Relaxed crystal structures

SnTeO4 (I4/mcm), relaxed in r2SCAN+rVV10:
{"group": "I4/mcm", "cell": {"a": 5.238, "c": 10.43}, "sites": [["Sn", "4d", 0, 0.5, 0], ["Te", "4a", 0, 0, 0.25], ["O", "16l", 0.2123, 0.7123, 0.1244]]}

SnTeO4 (C2/c), relaxed in r2SCAN+rVV10:
{"group": "C2/c", "cell": {"a": 12.217, "b": 4.957, "c": 5.178, "beta": 111.48}, "sites": [["Sn", "4c", 0.25, 0.25, 0], ["Te", "4e", 0, 0.2837, 0.25], ["O", "8f", 0.1765, 0.0859, 0.6176], ["O", "8f", 0.0889, 0.4119, 0.9875]]}

SnTeO4 (Cmcm), relaxed in r2SCAN+rVV10:
{"group": "Cmcm", "cell": {"a": 6.834, "b": 6.895, "c": 6.746}, "sites": [["Sn", "4a", 0, 0, 0], ["Te", "4c", 0, 0.4781, 0.25], ["O", "8f", 0, 0.2932, 0.0408], ["O", "8g", 0.1856, 0.9656, 0.25]]}

SnTeO4 (C2), relaxed in r2SCAN+rVV10:
{"group": "C2", "cell": {"a": 6.769, "b": 6.972, "c": 10.056, "beta": 90.19}, "sites": [["Te", "2a", 0, 0.027, 0], ["O", "4c", 0.2878, 0.1046, 0.0427], ["Te", "4c", 0.9924, 0.5452, 0.1776], ["O", "4c", 0.9462, 0.1757, 0.1662], ["O", "4c", 1.0171, 0.8099, 0.2064], ["Sn", "4c", -0.0074, 0.0216, 0.3419], ["O", "4c", 0.3082, 0.0262, 0.3325], ["O", "4c", 0.6922, 0.0103, 0.3531], ["Sn", "2b", 0, 0.5252, 0.5], ["O", "2b", 0, 0.2148, 0.5], ["O", "2b", 0, 0.8292, 0.5]]}

SnTeO4 (P21/c), relaxed in r2SCAN+rVV10:
{"group": "P2_1/c", "cell": {"a": 11.763, "b": 4.744, "c": 5.79, "beta": 78.6}, "sites": [["Sn", "4e", 0.1146, 0.0033, 0.1082], ["Te", "4e", 0.3538, 0.9922, 0.3148], ["O", "4e", 0.0401, 0.7036, 0.3567], ["O", "4e", 0.194, 0.1811, 0.3687], ["O", "4e", 0.2608, 0.7836, 0.0739], ["O", "4e", 0.3966, 0.2892, 0.0707]]}

SnTeO4 (C2), relaxed in r2SCAN+rVV10:
{"group": "C2", "cell": {"a": 6.773, "b": 6.733, "c": 45.144, "beta": 89.12}, "sites": [["Te", "2a", 0, 0.027, 0], ["O", "4c", 0.3008, 0.066, 0.0108], ["Te", "4c", 0.9725, 0.5046, 0.0422], ["O", "4c", 0.9367, 0.8095, 0.0525], ["O", "4c", 0.9357, 0.2024, 0.0315], ["Te", "4c", -0.0065, 0.98, 0.0844], ["O", "4c", 0.6884, 0.9382, 0.0947], ["O", "4c", 0.295, 0.9467, 0.0738], ["Te", "4c", 0.0213, 0.5003, 0.1272], ["O", "4c", 0.0745, 0.2031, 0.1397], ["O", "4c", 0.0493, 0.8019, 0.1153], ["Te", "4c", -0.0014, 0.0256, 0.1703], ["O", "4c", 0.2864, 0.0728, 0.186], ["O", "4c", 0.6987, 0.0746, 0.1568], ["Te", "4c", 0.9967, 0.5125, 0.2118], ["O", "4c", 0.9896, 0.797, 0.2221], ["O", "4c", 0.911, 0.1922, 0.2013], ["Te", "4c", 1.0061, 1.0133, 0.2509], ["O", "4c", 0.3579, 0.9577, 0.2495], ["O", "4c", 0.7282, 0.0032, 0.2556], ["Sn", "4c", 1.0221, 0.5065, 0.2879], ["O", "4c", 1.0237, 0.8224, 0.2859], ["O", "4c", 0.0225, 0.205, 0.2907], ["Sn", "4c", 1.0172, 0.0105, 0.3239], ["O", "4c", 0.3242, 0.016, 0.3231], ["O", "4c", 0.7115, 0.0152, 0.3236], ["Sn", "4c", 1.0145, 0.5105, 0.3587], ["O", "4c", 1.0145, 0.2056, 0.3592], ["O", "4c", 1.0149, 0.8171, 0.3588], ["Sn", "4c", 1.0107, 0.012, 0.3943], ["O", "4c", 0.3165, 0.012, 0.3941], ["O", "4c", 0.7051, 0.0119, 0.3941], ["Sn", "4c", 1.0072, 0.5117, 0.4294], ["O", "4c", 1.0072, 0.2061, 0.4295], ["O", "4c", 1.0073, 0.8176, 0.4294], ["Sn", "4c", 1.0036, 0.0118, 0.4647], ["O", "4c", 0.3093, 0.0119, 0.4647], ["O", "4c", 0.6979, 0.0119, 0.4647], ["Sn", "2b", 0, 0.5118, 0.5], ["O", "2b", 0, 0.206, 0.5], ["O", "2b", 0, 0.8176, 0.5]]}

SnTeO4 (Pna21), relaxed in r2SCAN+rVV10:
{"group": "Pna2_1", "cell": {"a": 5.382, "b": 4.824, "c": 11.656}, "sites": [["Sn", "4a", 0.4026, 0.0007, 0.25], ["Te", "4a", -0.0679, 1.0357, 0.0034], ["O", "4a", 0.2954, 0.1554, 0.0917], ["O", "4a", 0.2103, 0.6673, 0.1854], ["O", "4a", 0.0938, 0.1702, 0.3245], ["O", "4a", 0.3826, 0.8272, 0.4179]]}

SnTeO4 (P21), relaxed in r2SCAN+rVV10:
{"group": "P2_1", "cell": {"a": 4.763, "b": 4.761, "c": 28.175, "beta": 90.16}, "sites": [["Sn", "2a", 0.2499, -0.0006, 0.3587], ["Sn", "2a", 0.2492, 0, 0.4718], ["Sn", "2a", 0.2481, 0.9988, 0.6989], ["Sn", "2a", 0.2506, 0.9985, 0.5851], ["Te", "2a", 0.2468, 0.0103, 0.2428], ["Te", "2a", 0.2471, 0.021, 0.8206], ["Te", "2a", 0.2559, 0.7265, 0.095], ["Te", "2a", 0.2553, 0.7692, 0.9687], ["O", "2a", 0.018, 0.4205, 0.0773], ["O", "2a", 0.0247, 0.1601, 0.7539], ["O", "2a", 0.0498, 0.1813, 0.3038], ["O", "2a", 0.0505, 0.3068, 0.8563], ["O", "2a", 0.0535, 0.1924, 0.4154], ["O", "2a", 0.0552, 0.1931, 0.5285], ["O", "2a", 0.0584, 0.1934, 0.6418], ["O", "2a", 0.0725, 0.9265, 0.0218], ["O", "2a", 0.4354, 0.8172, 0.2983], ["O", "2a", 0.445, 0.8069, 0.4149], ["O", "2a", 0.4457, 0.8065, 0.5283], ["O", "2a", 0.447, 0.7928, 0.751], ["O", "2a", 0.4505, 0.8123, 0.6418], ["O", "2a", 0.461, 0.4366, 0.1295], ["O", "2a", 0.4973, 0.1087, 0.9664], ["O", "2a", 0.5035, 0.3062, 0.8026]]}
